Relaxed structures: I4/mmm Ca4Sb2O(001) on Fm-3m CaO(100)

1 cell of Ca4Sb2O(001) on 2 of CaO(100), with [100] along [001]; the film is strained by +2.4% and +2.4% in the plane and −1.1% along its normal. The learned potential PET-MAD placed the film on the substrate, for up to three pairs of terminations. DFT then relaxed up to 6 Å on each side of the interface, with the rest of the substrate held and the rest of the film rigid, and the same atoms of each slab alone.

The interface (28 Ca, 19 O and 6 Sb atoms), relaxed in r2SCAN+rVV10:
53
Lattice="3.3892 3.3892 0 -3.3892 3.3892 0 0 0 53.76" pbc="T T F"
O -0.001 3.386 6.64
Ca -1.694 5.081 6.609
Ca 1.695 5.081 6.609
O -0.001 6.775 6.64
O 1.694 1.694 8.985
Ca -3.388 3.388 8.975
Ca 0.001 3.388 8.975
O 1.694 5.084 8.985
O 0 0 11.367
Ca -1.695 1.695 11.367
Ca 1.695 1.695 11.367
O 0 3.389 11.367
Ca 0 0 13.763
O -1.695 1.695 13.763
O 1.695 1.695 13.763
Ca 0 3.389 13.763
O 0 0 16.16
Ca -1.695 1.695 16.16
Ca 1.695 1.695 16.16
O 0 3.389 16.16
Ca 0 0 18.556
O -1.695 1.695 18.556
O 1.695 1.695 18.556
Ca 0 3.389 18.556
Ca -1.694 1.695 20.947
Ca 1.695 1.695 20.923
O 0.001 0.001 20.961
O 0 3.39 20.961
O 1.696 1.696 23.103
Ca 0.001 0 23.385
Ca 0.001 3.39 23.385
O -1.694 1.695 23.666
Ca -1.693 1.694 26.036
Sb -1.694 5.083 26.372
O -1.694 1.694 28.615
Ca -3.388 3.388 28.637
Ca 0.001 3.389 28.637
Sb -1.693 5.083 30.86
Ca 1.695 5.083 31.267
Ca 1.694 1.695 34.033
Sb 1.694 5.083 34.439
O 1.694 1.695 36.667
Ca -3.388 3.388 36.669
Ca 0 3.389 36.667
Sb -1.693 1.694 38.896
Ca -1.694 5.083 39.303
Ca -1.695 1.695 42.069
Sb 1.694 1.694 42.475
Ca 0.001 3.386 44.695
O 1.695 5.083 44.748
Ca 0 6.774 44.695
Sb 1.694 1.695 46.935
Ca -1.691 1.693 47.163

The strained slab of I4/mmm Ca4Sb2O(001) alone (12 Ca, 3 O and 6 Sb atoms), relaxed in r2SCAN+rVV10:
21
Lattice="3.3892 3.3892 0 -3.3892 3.3892 0 0 0 34.56" pbc="T T F"
Ca -1.69 1.692 6.774
Sb -1.694 5.082 7.005
Ca 0.002 3.387 9.249
O 1.696 5.081 9.192
Ca 0.001 6.775 9.252
Sb -1.694 5.083 11.483
Ca 1.694 5.082 11.889
Ca 1.694 1.694 14.655
Sb 1.693 5.083 15.061
O 1.694 1.695 17.29
Ca -0.001 3.389 17.289
Ca 0 6.777 17.291
Sb -1.694 1.694 19.518
Ca -1.695 5.082 19.925
Ca 1.694 5.084 22.691
Sb 1.693 1.694 23.097
Ca 0.001 3.386 25.318
Ca -0.001 6.774 25.317
O 1.694 5.083 25.37
Sb 1.693 1.695 27.557
Ca -1.692 1.693 27.785
